Relaxed structures from a DFT study of an adlayer of atomic O on Si-terminated MnP-type RhSi(011) (axes b < a < c)

They can include metastable forms and reference structures, such as a clean host or a free molecule. Learned potentials proposed many of the starting structures, and made any amorphous part.

A slab (O14Rh48Si48), relaxed in rev-vdW-DF2 with the first 48 atoms held:
110
Lattice="13.2151 0 0 -5.5688 11.9845 0 0 0 22.5" pbc="T T F"
Si 12.645 1.027 6
Si 5.431 1.414 6
Si 7.949 4.023 6
Si 0.735 4.41 6
Si 3.253 7.019 6
Si 9.255 7.406 6
Si -1.443 10.016 6
Si 4.559 10.403 6
Rh 10.353 0.718 6.726
Rh 1.421 2.201 6.726
Rh 5.657 3.714 6.726
Rh 9.94 5.197 6.726
Rh 0.961 6.71 6.726
Rh 5.244 8.194 6.726
Rh -3.735 9.707 6.726
Rh 0.548 11.19 6.726
Rh 3.475 0.243 6.992
Rh 7.711 1.756 6.992
Rh -1.221 3.239 6.992
Rh 3.015 4.752 6.992
Rh 7.298 6.235 6.992
Rh -1.681 7.748 6.992
Rh 2.602 9.231 6.992
Rh 6.838 10.744 6.992
Si 3.701 2.543 7.718
Si 9.702 2.93 7.718
Si -0.995 5.539 7.718
Si 5.006 5.926 7.718
Si 7.524 8.535 7.718
Si 0.31 8.922 7.718
Si 2.828 11.531 7.718
Si -4.386 11.918 7.718
Si 0.161 2.173 8.795
Si 6.162 2.559 8.795
Si 8.68 5.169 8.795
Si 1.466 5.556 8.795
Si 3.984 8.165 8.795
Si -3.23 8.552 8.795
Si -0.712 11.161 8.795
Si 5.289 11.548 8.795
Rh 6.848 0.35 9.521
Rh 11.084 1.863 9.521
Rh 2.152 3.346 9.521
Rh 6.388 4.859 9.521
Rh -2.544 6.343 9.521
Rh 1.692 7.856 9.521
Rh 5.975 9.339 9.521
Rh -3.004 10.852 9.521
Rh 8.419 2.913 9.611
Rh 8.036 7.351 9.644
Rh -0.451 4.406 9.724
Rh 3.757 5.959 9.715
Rh 7.576 11.935 9.671
Rh 4.212 1.399 9.774
Rh -0.934 8.952 9.759
Rh 3.358 10.385 9.756
Si 8.225 9.74 10.315
Si 4.465 3.76 10.389
Si 10.442 4.108 10.408
Si 9.15 0.758 10.47
Si -0.276 6.677 10.505
Si 1.084 10.058 10.508
Si 1.855 1.071 10.595
Si 5.758 7.057 10.556
Si 5.582 0.334 11.603
Si 0.96 3.317 11.612
Si 2.181 6.675 11.604
Si 4.709 9.173 11.822
Si -2.476 9.802 11.804
Rh -1.364 3.029 12.027
Rh 2.98 4.47 12.024
Rh 6.732 10.547 11.991
Rh 7.567 1.565 12.071
Rh -1.75 7.546 12.092
Rh 8.822 8.361 12.064
Rh 3.31 0.153 12.234
Rh 4.939 2.477 12.245
Rh 7.247 6.088 12.173
Rh 2.337 8.938 12.173
Si 11.6 0.802 12.319
Rh 9.135 3.826 12.293
Rh 3.986 11.392 12.332
Rh 0.259 5.48 12.483
Rh 4.404 6.821 12.502
Rh -0.214 10.117 12.479
Rh 0.811 1.222 12.713
Si 6.776 3.893 12.698
Si 9.594 6.123 12.674
Si 0.413 7.913 13.196
O -3.427 9.967 13.302
Si 2.752 2.43 13.366
O 5.355 8.548 13.41
Si 6.994 8.171 13.509
O 10.535 0.836 13.687
Si 2.023 11.943 13.738
O -1.045 4.066 13.845
Si 8.264 10.537 13.829
O 5.664 3.682 13.993
Si 9.268 1.927 14.059
Si 10.578 4.265 14.11
Si 4.121 4.442 14.122
O 0.848 10.922 14.112
O 0.442 6.667 14.212
O 10.175 5.875 14.279
O 4.257 5.969 14.536
O -4.77 11.968 14.501
O 7.577 9.239 14.67
O 3.181 3.208 14.805
O 8.274 0.894 14.942
O 9.893 3.096 15.085

A slab (O16Rh48Si48), relaxed in rev-vdW-DF2 with the first 48 atoms held:
112
Lattice="13.2151 0 0 -5.5688 11.9845 0 0 0 22.5" pbc="T T F"
Si 12.645 1.027 6
Si 5.431 1.414 6
Si 7.949 4.023 6
Si 0.735 4.41 6
Si 3.253 7.019 6
Si 9.255 7.406 6
Si -1.443 10.016 6
Si 4.559 10.403 6
Rh 10.353 0.718 6.726
Rh 1.421 2.201 6.726
Rh 5.657 3.714 6.726
Rh 9.94 5.197 6.726
Rh 0.961 6.71 6.726
Rh 5.244 8.194 6.726
Rh -3.735 9.707 6.726
Rh 0.548 11.19 6.726
Rh 3.475 0.243 6.992
Rh 7.711 1.756 6.992
Rh -1.221 3.239 6.992
Rh 3.015 4.752 6.992
Rh 7.298 6.235 6.992
Rh -1.681 7.748 6.992
Rh 2.602 9.231 6.992
Rh 6.838 10.744 6.992
Si 3.701 2.543 7.718
Si 9.702 2.93 7.718
Si -0.995 5.539 7.718
Si 5.006 5.926 7.718
Si 7.524 8.535 7.718
Si 0.31 8.922 7.718
Si 2.828 11.531 7.718
Si -4.386 11.918 7.718
Si 0.161 2.173 8.795
Si 6.162 2.559 8.795
Si 8.68 5.169 8.795
Si 1.466 5.556 8.795
Si 3.984 8.165 8.795
Si -3.23 8.552 8.795
Si -0.712 11.161 8.795
Si 5.289 11.548 8.795
Rh 6.848 0.35 9.521
Rh 11.084 1.863 9.521
Rh 2.152 3.346 9.521
Rh 6.388 4.859 9.521
Rh -2.544 6.343 9.521
Rh 1.692 7.856 9.521
Rh 5.975 9.339 9.521
Rh -3.004 10.852 9.521
Rh -0.983 8.904 9.6
Rh 4.217 1.361 9.679
Rh 8.448 2.945 9.737
Rh 3.742 5.93 9.674
Rh 8.033 7.359 9.681
Rh 3.387 10.391 9.693
Rh 7.573 11.951 9.733
Rh -0.491 4.385 9.762
Si 4.449 3.726 10.405
Si 8.255 9.747 10.387
Si 1.072 10.112 10.398
Si 9.111 0.686 10.474
Si 10.425 4.066 10.52
Si -0.287 6.762 10.482
Si 5.71 7.084 10.488
Si 1.945 1.059 10.553
Si 11.558 0.715 11.583
Si 0.788 3.211 11.623
Si 9.355 6.316 11.577
Si 6.769 3.741 12.023
Rh 2.775 4.436 11.972
Rh 2.515 9.001 11.975
Rh 7.592 1.524 12.059
Rh 7.102 6.056 12.081
Rh -1.935 7.553 12.075
Si 4.909 9.14 12.095
Rh 6.747 10.498 12.055
Rh -2.211 11.891 12.077
Rh 4.867 2.329 12.192
Rh 11.655 2.97 12.194
Si 2.034 6.774 12.156
Rh -0.292 9.71 12.227
Rh 0.058 5.388 12.332
Rh 8.633 8.514 12.273
Rh 4.339 6.74 12.437
Rh 4.075 11.466 12.425
Si 5.731 0.06 12.472
Rh 0.582 1.042 12.453
Rh 9.117 4.099 12.498
Si -2.641 9.751 12.931
Si 9.732 1.893 13.193
O 3.526 1.351 13.633
O 5.822 3.792 13.557
O 1.079 6.847 13.62
O 5.297 8.37 13.639
Si 4.383 4.644 13.697
Si 2.622 2.722 13.833
Si -1.896 6.003 13.762
O 2.754 10.082 13.772
O 7.629 11.317 13.836
Si 6.893 7.928 13.972
Si 1.151 10.248 14.01
O 1.084 2.314 14.087
O 10.226 4.894 14.12
Si -0.154 7.941 14.054
O 0.731 11.86 14.092
O 9.839 0.639 14.19
O 7.021 6.346 14.185
Si 8.422 9.953 14.206
O -3.175 10.085 14.529
O 3.48 3.786 14.825
O -1.15 6.916 14.946
O 7.525 8.923 15.147
O 0.511 9.108 15.053

A slab (O16Rh48Si48), relaxed in rev-vdW-DF2 with the first 48 atoms held:
112
Lattice="13.2151 0 0 -5.5688 11.9845 0 0 0 22.5" pbc="T T F"
Si 12.645 1.027 6
Si 5.431 1.414 6
Si 7.949 4.023 6
Si 0.735 4.41 6
Si 3.253 7.019 6
Si 9.255 7.406 6
Si -1.443 10.016 6
Si 4.559 10.403 6
Rh 10.353 0.718 6.726
Rh 1.421 2.201 6.726
Rh 5.657 3.714 6.726
Rh 9.94 5.197 6.726
Rh 0.961 6.71 6.726
Rh 5.244 8.194 6.726
Rh -3.735 9.707 6.726
Rh 0.548 11.19 6.726
Rh 3.475 0.243 6.992
Rh 7.711 1.756 6.992
Rh -1.221 3.239 6.992
Rh 3.015 4.752 6.992
Rh 7.298 6.235 6.992
Rh -1.681 7.748 6.992
Rh 2.602 9.231 6.992
Rh 6.838 10.744 6.992
Si 3.701 2.543 7.718
Si 9.702 2.93 7.718
Si -0.995 5.539 7.718
Si 5.006 5.926 7.718
Si 7.524 8.535 7.718
Si 0.31 8.922 7.718
Si 2.828 11.531 7.718
Si -4.386 11.918 7.718
Si 0.161 2.173 8.795
Si 6.162 2.559 8.795
Si 8.68 5.169 8.795
Si 1.466 5.556 8.795
Si 3.984 8.165 8.795
Si -3.23 8.552 8.795
Si -0.712 11.161 8.795
Si 5.289 11.548 8.795
Rh 6.848 0.35 9.521
Rh 11.084 1.863 9.521
Rh 2.152 3.346 9.521
Rh 6.388 4.859 9.521
Rh -2.544 6.343 9.521
Rh 1.692 7.856 9.521
Rh 5.975 9.339 9.521
Rh -3.004 10.852 9.521
Rh 4.194 1.356 9.7
Rh 3.749 5.935 9.675
Rh 8.043 7.365 9.688
Rh -0.964 8.92 9.665
Rh 3.378 10.387 9.695
Rh 7.575 11.941 9.728
Rh 8.432 2.923 9.784
Rh -0.493 4.372 9.789
Si 4.432 3.728 10.411
Si 8.29 9.723 10.399
Si 9.123 0.687 10.481
Si 10.425 4.075 10.509
Si -0.272 6.745 10.476
Si 5.719 7.077 10.486
Si 1.045 10.016 10.457
Si 1.921 1.054 10.554
Si 5.519 0.165 11.52
Si 11.609 0.725 11.547
Si 0.803 3.212 11.625
Si 9.428 6.262 11.588
Si 6.812 3.72 11.786
Rh 2.796 4.442 12.008
Rh 2.575 8.976 12.006
Rh 7.116 6.046 12.073
Si 4.978 9.127 12.082
Rh 6.843 10.487 12.067
Rh -2.294 11.869 12.101
Rh 7.578 1.262 12.186
Rh 4.931 2.375 12.198
Rh 11.644 2.954 12.249
Rh -1.821 7.515 12.174
Rh 0.098 5.371 12.329
Rh 8.739 8.488 12.286
Rh 9.13 4.08 12.442
Si 2.068 6.767 12.369
Rh 4.216 11.431 12.387
Rh 0.608 1.067 12.485
Rh 4.382 6.739 12.465
Rh -0.117 9.991 12.505
Si -2.505 9.681 13.016
Si 1.741 11.16 13.212
O 5.929 3.829 13.436
O 5.378 8.386 13.631
O 3.675 1.285 13.679
Si 10.218 1.736 13.666
O 8.682 2.317 13.695
Si 4.481 4.646 13.676
Si -1.915 5.786 13.751
O 1.08 6.77 13.78
O 2.886 10.181 13.826
O 7.752 11.32 13.819
Si 2.773 2.647 13.873
Si 6.979 7.971 13.965
O 1.223 2.286 14.107
O 10.188 4.685 14.103
O 7.136 6.387 14.147
Si -0.335 7.655 14.122
O 10.422 0.263 14.247
Si 8.519 9.95 14.214
O -0.096 9.158 14.552
O -3.091 10.058 14.576
O 3.631 3.754 14.819
O -1.196 6.546 15.046
O 7.591 8.952 15.158

A slab (O20Rh48Si48), relaxed in rev-vdW-DF2 with the first 48 atoms held:
116
Lattice="13.2151 0 0 -5.5688 11.9845 0 0 0 22.5" pbc="T T F"
Si 12.645 1.027 6
Si 5.431 1.414 6
Si 7.949 4.023 6
Si 0.735 4.41 6
Si 3.253 7.019 6
Si 9.255 7.406 6
Si -1.443 10.016 6
Si 4.559 10.403 6
Rh 10.353 0.718 6.726
Rh 1.421 2.201 6.726
Rh 5.657 3.714 6.726
Rh 9.94 5.197 6.726
Rh 0.961 6.71 6.726
Rh 5.244 8.194 6.726
Rh -3.735 9.707 6.726
Rh 0.548 11.19 6.726
Rh 3.475 0.243 6.992
Rh 7.711 1.756 6.992
Rh -1.221 3.239 6.992
Rh 3.015 4.752 6.992
Rh 7.298 6.235 6.992
Rh -1.681 7.748 6.992
Rh 2.602 9.231 6.992
Rh 6.838 10.744 6.992
Si 3.701 2.543 7.718
Si 9.702 2.93 7.718
Si -0.995 5.539 7.718
Si 5.006 5.926 7.718
Si 7.524 8.535 7.718
Si 0.31 8.922 7.718
Si 2.828 11.531 7.718
Si -4.386 11.918 7.718
Si 0.161 2.173 8.795
Si 6.162 2.559 8.795
Si 8.68 5.169 8.795
Si 1.466 5.556 8.795
Si 3.984 8.165 8.795
Si -3.23 8.552 8.795
Si -0.712 11.161 8.795
Si 5.289 11.548 8.795
Rh 6.848 0.35 9.521
Rh 11.084 1.863 9.521
Rh 2.152 3.346 9.521
Rh 6.388 4.859 9.521
Rh -2.544 6.343 9.521
Rh 1.692 7.856 9.521
Rh 5.975 9.339 9.521
Rh -3.004 10.852 9.521
Rh 3.326 10.304 9.547
Rh -0.533 4.302 9.593
Rh 4.215 1.371 9.717
Rh 8.034 7.33 9.658
Rh 7.562 11.933 9.709
Rh 8.47 2.95 9.794
Rh 3.74 5.952 9.814
Rh -0.955 8.988 9.785
Si -0.293 6.726 10.311
Si 8.239 9.713 10.346
Si 9.124 0.641 10.361
Si 4.419 3.689 10.481
Si 1.928 1.204 10.593
Si 10.556 3.983 10.611
Si 5.775 7.178 10.588
Si 1.86 9.609 11.263
Si 5.702 0.022 11.541
Si 9.497 6.17 11.58
Si 11.546 0.606 11.66
Si 6.896 3.675 11.682
Si 2.344 6.987 11.729
Si -2.445 9.683 11.798
Rh 0.043 4.999 12.003
Rh 6.726 10.283 12.013
Rh 3.344 0.082 12.137
Rh 7.642 1.251 12.063
Rh -1.735 7.345 12.072
Rh 8.742 8.359 12.13
Rh 3.929 10.9 12.07
Rh 2.904 4.225 12.157
Rh 7.168 6.012 12.151
Rh 5.006 2.262 12.257
Rh 0.55 0.81 12.372
Rh 4.466 6.696 12.448
Rh 11.721 2.85 12.466
Rh 9.211 4.042 12.454
Rh -0.037 9.923 12.498
Si 0.854 3.012 12.917
O 1.201 6.45 12.868
Si 4.967 8.904 12.999
O 10.66 0.307 13.107
O 6.06 3.825 13.276
Rh 2.642 8.828 13.385
O 8.731 2.289 13.513
O -2.626 10.396 13.513
O -0.653 8.213 13.645
Si -1.543 5.453 13.666
O 7.957 11.185 13.659
Si -4.199 9.956 13.815
Si 2.42 11.563 13.756
O 3.663 1.187 13.863
Si 4.643 4.591 13.9
Si 3.062 2.684 14.099
O 10.243 4.856 14.062
O 7.618 6.548 14.142
Si 9.931 1.389 14.214
O 1.295 10.455 14.154
Si 0.469 7.175 14.27
Si 7.463 8.122 14.269
O 5.972 8.825 14.349
O 4.867 6.104 14.385
O 1.447 2.73 14.479
O 11.215 2.264 14.564
O -0.505 5.962 14.86
O 8.938 0.244 14.955
O 1.739 7.79 14.982
O 4.059 3.565 15.08
O 8.548 9.048 15.136

A slab (O20Rh48Si48), relaxed in rev-vdW-DF2 with the first 48 atoms held:
116
Lattice="13.2151 0 0 -5.5688 11.9845 0 0 0 22.5" pbc="T T F"
Si 12.645 1.027 6
Si 5.431 1.414 6
Si 7.949 4.023 6
Si 0.735 4.41 6
Si 3.253 7.019 6
Si 9.255 7.406 6
Si -1.443 10.016 6
Si 4.559 10.403 6
Rh 10.353 0.718 6.726
Rh 1.421 2.201 6.726
Rh 5.657 3.714 6.726
Rh 9.94 5.197 6.726
Rh 0.961 6.71 6.726
Rh 5.244 8.194 6.726
Rh -3.735 9.707 6.726
Rh 0.548 11.19 6.726
Rh 3.475 0.243 6.992
Rh 7.711 1.756 6.992
Rh -1.221 3.239 6.992
Rh 3.015 4.752 6.992
Rh 7.298 6.235 6.992
Rh -1.681 7.748 6.992
Rh 2.602 9.231 6.992
Rh 6.838 10.744 6.992
Si 3.701 2.543 7.718
Si 9.702 2.93 7.718
Si -0.995 5.539 7.718
Si 5.006 5.926 7.718
Si 7.524 8.535 7.718
Si 0.31 8.922 7.718
Si 2.828 11.531 7.718
Si -4.386 11.918 7.718
Si 0.161 2.173 8.795
Si 6.162 2.559 8.795
Si 8.68 5.169 8.795
Si 1.466 5.556 8.795
Si 3.984 8.165 8.795
Si -3.23 8.552 8.795
Si -0.712 11.161 8.795
Si 5.289 11.548 8.795
Rh 6.848 0.35 9.521
Rh 11.084 1.863 9.521
Rh 2.152 3.346 9.521
Rh 6.388 4.859 9.521
Rh -2.544 6.343 9.521
Rh 1.692 7.856 9.521
Rh 5.975 9.339 9.521
Rh -3.004 10.852 9.521
Rh 8.02 7.357 9.644
Rh 4.205 1.363 9.742
Rh 8.45 2.959 9.684
Rh -0.431 4.396 9.736
Rh 3.753 5.938 9.655
Rh 7.587 11.947 9.727
Rh 3.345 10.367 9.764
Rh -0.942 8.928 9.88
Si 9.113 0.729 10.401
Si 4.419 3.717 10.38
Si 10.525 4.104 10.369
Si 8.245 9.726 10.359
Si -0.29 6.678 10.541
Si 1.086 10.06 10.527
Si 1.96 1.087 10.558
Si 5.671 7.094 10.564
Si 5.622 0.303 11.559
Si 11.695 0.753 11.65
Si 4.758 9.25 11.626
Si 0.887 3.24 11.692
Si 2.575 7.056 11.708
Si 6.907 3.906 11.823
Si -2.418 9.579 11.837
Rh 7.614 1.566 12.001
Rh 6.716 10.434 12.009
Rh 3.351 4.858 12.061
Rh 7.183 6.209 12.059
Rh 8.732 8.317 12.123
Rh 4.944 2.399 12.245
Rh 11.642 3.094 12.159
Rh 9.237 4.483 12.189
Rh -2.11 7.17 12.166
Rh 3.336 0.18 12.317
Rh 2.472 9.295 12.316
Rh 4.134 11.464 12.26
Rh 0.649 1.04 12.437
Rh -0.154 5.222 12.44
Rh -0.155 10.214 12.463
Rh 4.769 7.199 12.795
O 1.957 3.598 13.03
O 1.386 6.599 12.956
O 10.788 1.09 13.203
O 8.721 2.825 13.387
O 6.063 3.839 13.396
O -2.818 10.402 13.401
Si 3.104 2.577 13.726
Si 9.542 6.183 13.748
Si 0.854 8.01 13.692
O -0.738 8.122 13.726
Si -4.42 10.056 13.741
O 7.789 11.324 13.667
Si 2.294 11.898 13.743
O 2.36 1.168 13.992
Si 4.691 4.655 13.997
O 5.928 8.432 14.035
O 0.85 11.287 14.063
Si 7.471 8.048 14.191
Si 9.758 1.895 14.259
Si -1.789 4.186 14.372
O 2.053 8.757 14.413
O -0.282 4.739 14.494
O 4.954 6.079 14.62
O 8.109 6.565 14.569
O 8.767 0.736 14.918
O 3.846 3.504 14.883
O 10.393 5.386 14.9
O 10.764 2.832 15.149
O 8.365 9.164 15.065

A slab (O20Rh48Si48), relaxed in rev-vdW-DF2 with the first 48 atoms held:
116
Lattice="13.2151 0 0 -5.5688 11.9845 0 0 0 22.5" pbc="T T F"
Si 12.645 1.027 6
Si 5.431 1.414 6
Si 7.949 4.023 6
Si 0.735 4.41 6
Si 3.253 7.019 6
Si 9.255 7.406 6
Si -1.443 10.016 6
Si 4.559 10.403 6
Rh 10.353 0.718 6.726
Rh 1.421 2.201 6.726
Rh 5.657 3.714 6.726
Rh 9.94 5.197 6.726
Rh 0.961 6.71 6.726
Rh 5.244 8.194 6.726
Rh -3.735 9.707 6.726
Rh 0.548 11.19 6.726
Rh 3.475 0.243 6.992
Rh 7.711 1.756 6.992
Rh -1.221 3.239 6.992
Rh 3.015 4.752 6.992
Rh 7.298 6.235 6.992
Rh -1.681 7.748 6.992
Rh 2.602 9.231 6.992
Rh 6.838 10.744 6.992
Si 3.701 2.543 7.718
Si 9.702 2.93 7.718
Si -0.995 5.539 7.718
Si 5.006 5.926 7.718
Si 7.524 8.535 7.718
Si 0.31 8.922 7.718
Si 2.828 11.531 7.718
Si -4.386 11.918 7.718
Si 0.161 2.173 8.795
Si 6.162 2.559 8.795
Si 8.68 5.169 8.795
Si 1.466 5.556 8.795
Si 3.984 8.165 8.795
Si -3.23 8.552 8.795
Si -0.712 11.161 8.795
Si 5.289 11.548 8.795
Rh 6.848 0.35 9.521
Rh 11.084 1.863 9.521
Rh 2.152 3.346 9.521
Rh 6.388 4.859 9.521
Rh -2.544 6.343 9.521
Rh 1.692 7.856 9.521
Rh 5.975 9.339 9.521
Rh -3.004 10.852 9.521
Rh -0.535 4.292 9.58
Rh 3.314 10.309 9.561
Rh 4.223 1.376 9.666
Rh -0.95 8.975 9.681
Rh 7.56 11.897 9.716
Rh 8.465 2.964 9.778
Rh 3.764 5.972 9.758
Rh 8.052 7.39 9.767
Si -0.262 6.716 10.279
Si 9.12 0.668 10.373
Si 4.411 3.739 10.386
Si 8.296 9.706 10.431
Si 1.911 1.105 10.477
Si 10.559 3.991 10.616
Si 5.604 7.306 10.756
Si 1.841 9.612 11.308
Si 9.383 6.101 11.571
Si 0.152 11.936 11.577
Si 11.455 0.444 11.733
Si -2.387 9.825 11.669
Si 2.375 7.051 11.811
Si 6.889 3.861 11.899
Rh -1.559 7.647 11.949
Rh 3.373 0.155 12.036
Rh 2.862 4.387 12
Rh -0.021 5.049 11.99
Rh 6.648 10.185 11.984
Rh 7.623 1.268 12.095
Rh 5.079 2.295 12.062
Rh 3.818 10.959 12.101
Si 1.014 2.985 12.209
Rh 7.082 6.149 12.151
Rh 11.81 2.779 12.312
Rh 8.831 8.468 12.295
Rh 0.528 0.626 12.367
Rh 9.218 3.956 12.467
Rh -0.066 9.86 12.606
Rh 4.436 6.824 12.726
O 1.158 6.469 12.868
O -3.115 6.88 12.879
Si 4.761 9.046 13.098
O 10.643 0.241 13.241
O -3.111 9.949 13.293
O 8.775 2.242 13.537
O 6.034 3.579 13.548
Rh 2.483 8.878 13.5
O 1.434 2.19 13.69
O -0.724 8.132 13.749
Si 2.35 11.594 13.834
Si 4.386 3.631 13.874
Si -1.402 4.746 13.878
O 7.481 7.471 13.868
Si 2.872 1.343 14.033
O 3.731 5.092 13.955
Si -4.188 11.041 14.009
O 10.236 4.723 14.118
Si 7.079 9.043 14.087
O 1.158 10.55 14.24
Si 9.946 1.358 14.319
Si 0.389 7.037 14.301
O 5.513 9.171 14.612
O 11.224 2.195 14.745
O 3.803 2.447 14.874
O -0.468 5.712 14.868
O 8.079 10.057 14.947
O 2.307 0.078 14.961
O 8.868 0.256 15.036
O 1.604 7.728 15.049

A slab (O20Rh48Si48), relaxed in rev-vdW-DF2 with the first 48 atoms held:
116
Lattice="13.2151 0 0 -5.5688 11.9845 0 0 0 22.5" pbc="T T F"
Si 12.645 1.027 6
Si 5.431 1.414 6
Si 7.949 4.023 6
Si 0.735 4.41 6
Si 3.253 7.019 6
Si 9.255 7.406 6
Si -1.443 10.016 6
Si 4.559 10.403 6
Rh 10.353 0.718 6.726
Rh 1.421 2.201 6.726
Rh 5.657 3.714 6.726
Rh 9.94 5.197 6.726
Rh 0.961 6.71 6.726
Rh 5.244 8.194 6.726
Rh -3.735 9.707 6.726
Rh 0.548 11.19 6.726
Rh 3.475 0.243 6.992
Rh 7.711 1.756 6.992
Rh -1.221 3.239 6.992
Rh 3.015 4.752 6.992
Rh 7.298 6.235 6.992
Rh -1.681 7.748 6.992
Rh 2.602 9.231 6.992
Rh 6.838 10.744 6.992
Si 3.701 2.543 7.718
Si 9.702 2.93 7.718
Si -0.995 5.539 7.718
Si 5.006 5.926 7.718
Si 7.524 8.535 7.718
Si 0.31 8.922 7.718
Si 2.828 11.531 7.718
Si -4.386 11.918 7.718
Si 0.161 2.173 8.795
Si 6.162 2.559 8.795
Si 8.68 5.169 8.795
Si 1.466 5.556 8.795
Si 3.984 8.165 8.795
Si -3.23 8.552 8.795
Si -0.712 11.161 8.795
Si 5.289 11.548 8.795
Rh 6.848 0.35 9.521
Rh 11.084 1.863 9.521
Rh 2.152 3.346 9.521
Rh 6.388 4.859 9.521
Rh -2.544 6.343 9.521
Rh 1.692 7.856 9.521
Rh 5.975 9.339 9.521
Rh -3.004 10.852 9.521
Rh -0.52 4.299 9.518
Rh 3.31 10.287 9.52
Rh 8.031 7.324 9.644
Rh 4.206 1.362 9.729
Rh 8.459 2.956 9.786
Rh 3.74 5.944 9.813
Rh -0.96 8.972 9.797
Rh 7.568 11.951 9.776
Si 9.123 0.639 10.322
Si -0.296 6.699 10.311
Si 8.22 9.721 10.372
Si 4.436 3.672 10.456
Si 5.8 7.168 10.592
Si 1.898 1.253 10.658
Si 11.091 3.672 11.143
Si 1.861 9.557 11.247
Si 5.725 0.022 11.534
Si 9.5 6.022 11.542
Si 6.959 3.627 11.637
Si 11.803 1.073 11.715
Si 2.358 6.913 11.713
Si -2.46 9.624 11.784
Rh -0.04 4.93 11.993
Rh 3.939 10.796 12.004
Rh 3.342 0.011 12.101
Rh 7.702 1.205 12.066
Rh 7.196 5.943 12.142
Rh -1.782 7.272 12.076
Rh 8.732 8.298 12.109
Rh 6.778 10.318 12.088
Rh 5.079 2.249 12.227
Rh 3.024 4.237 12.175
Rh 4.501 6.673 12.441
Rh 9.258 3.912 12.488
Rh -0.044 9.916 12.456
Rh 0.693 0.857 12.564
O 10.712 0.347 12.824
O 1.242 6.336 12.866
Si 1.014 3.072 12.977
Si 5.055 8.868 12.978
O 6.182 3.846 13.246
Rh -1.304 2.88 13.28
Rh 2.691 8.745 13.34
O -2.598 10.322 13.516
O 8.814 2.136 13.579
O -0.569 8.175 13.563
Si -1.53 5.521 13.692
O 7.971 11.086 13.694
Si 2.427 11.405 13.65
O 3.703 1.129 13.844
Si -4.164 9.869 13.821
Si 4.765 4.573 13.901
Si 3.226 2.656 14.124
O 10.55 4.444 14.125
O 7.697 6.438 14.148
O 1.25 10.383 14.099
Si 9.972 1.13 14.206
Si 0.535 7.148 14.23
Si 7.523 8.01 14.273
O 6.039 8.729 14.343
O 4.923 6.095 14.38
O 1.638 2.843 14.548
O 11.209 1.802 14.923
O -0.475 6 14.882
O 1.817 7.746 14.941
O 3.45 11.92 14.851
O 4.27 3.504 15.082
O 8.617 8.931 15.132

A slab (O21Rh48Si48), relaxed in rev-vdW-DF2 with the first 48 atoms held:
117
Lattice="13.2151 0 0 -5.5688 11.9845 0 0 0 22.5" pbc="T T F"
Si 12.645 1.027 6
Si 5.431 1.414 6
Si 7.949 4.023 6
Si 0.735 4.41 6
Si 3.253 7.019 6
Si 9.255 7.406 6
Si -1.443 10.016 6
Si 4.559 10.403 6
Rh 10.353 0.718 6.726
Rh 1.421 2.201 6.726
Rh 5.657 3.714 6.726
Rh 9.94 5.197 6.726
Rh 0.961 6.71 6.726
Rh 5.244 8.194 6.726
Rh -3.735 9.707 6.726
Rh 0.548 11.19 6.726
Rh 3.475 0.243 6.992
Rh 7.711 1.756 6.992
Rh -1.221 3.239 6.992
Rh 3.015 4.752 6.992
Rh 7.298 6.235 6.992
Rh -1.681 7.748 6.992
Rh 2.602 9.231 6.992
Rh 6.838 10.744 6.992
Si 3.701 2.543 7.718
Si 9.702 2.93 7.718
Si -0.995 5.539 7.718
Si 5.006 5.926 7.718
Si 7.524 8.535 7.718
Si 0.31 8.922 7.718
Si 2.828 11.531 7.718
Si -4.386 11.918 7.718
Si 0.161 2.173 8.795
Si 6.162 2.559 8.795
Si 8.68 5.169 8.795
Si 1.466 5.556 8.795
Si 3.984 8.165 8.795
Si -3.23 8.552 8.795
Si -0.712 11.161 8.795
Si 5.289 11.548 8.795
Rh 6.848 0.35 9.521
Rh 11.084 1.863 9.521
Rh 2.152 3.346 9.521
Rh 6.388 4.859 9.521
Rh -2.544 6.343 9.521
Rh 1.692 7.856 9.521
Rh 5.975 9.339 9.521
Rh -3.004 10.852 9.521
Rh -0.519 4.311 9.519
Rh 3.3 10.278 9.505
Rh 8.036 7.322 9.619
Rh 4.211 1.366 9.722
Rh 8.476 2.962 9.797
Rh 3.743 5.943 9.812
Rh -0.925 8.995 9.782
Rh 7.568 11.951 9.772
Si 9.119 0.63 10.318
Si -0.282 6.697 10.289
Si 8.201 9.726 10.335
Si 4.445 3.667 10.442
Si 5.81 7.161 10.588
Si 1.893 1.258 10.651
Si 11.066 3.649 11.173
Si 1.867 9.526 11.257
Si 5.728 0.03 11.533
Si 11.827 1.053 11.693
Si 6.987 3.628 11.665
Si 2.34 6.87 11.728
Si -2.457 9.727 11.723
Si 9.594 5.984 11.811
Rh -0.247 4.936 12.031
Rh -1.727 7.481 11.95
Rh 3.912 10.743 11.979
Rh 3.35 0.07 12.116
Rh 7.719 1.181 12.084
Rh 7.239 5.944 12.119
Rh 8.766 8.339 12.052
Rh 6.786 10.301 12.093
Rh 5.089 2.253 12.233
Rh 3.055 4.261 12.161
Rh 4.505 6.655 12.439
Rh -0.037 9.927 12.453
Rh 0.713 0.884 12.575
Rh 9.264 3.765 12.56
O 10.74 0.262 12.766
Si 0.998 3.127 12.902
O 1.198 6.251 12.852
Si 5.032 8.851 12.954
Rh -1.27 2.761 13.339
O 6.187 3.825 13.268
Rh 2.678 8.689 13.349
O -2.797 6.409 13.393
O -0.53 8.149 13.516
O -2.596 10.34 13.493
O 8.857 2.004 13.639
Si 2.426 11.34 13.644
O 7.972 11.107 13.686
Si -4.163 9.892 13.791
O 3.582 1.155 13.88
Si 4.785 4.58 13.917
Si -1.623 5.312 13.911
Si 3.194 2.71 14.116
O 7.637 6.44 14.128
O 1.202 10.388 14.109
Si 10.038 0.976 14.208
Si 0.508 7.079 14.206
Si 7.513 8.017 14.219
O 10.641 4.069 14.35
O 6.038 8.756 14.304
O 4.908 6.105 14.393
O 1.61 3.012 14.494
O 3.501 11.771 14.836
O 11.321 1.55 14.926
O -0.513 5.984 14.929
O 1.79 7.678 14.921
O 4.257 3.518 15.087
O 8.623 8.92 15.075
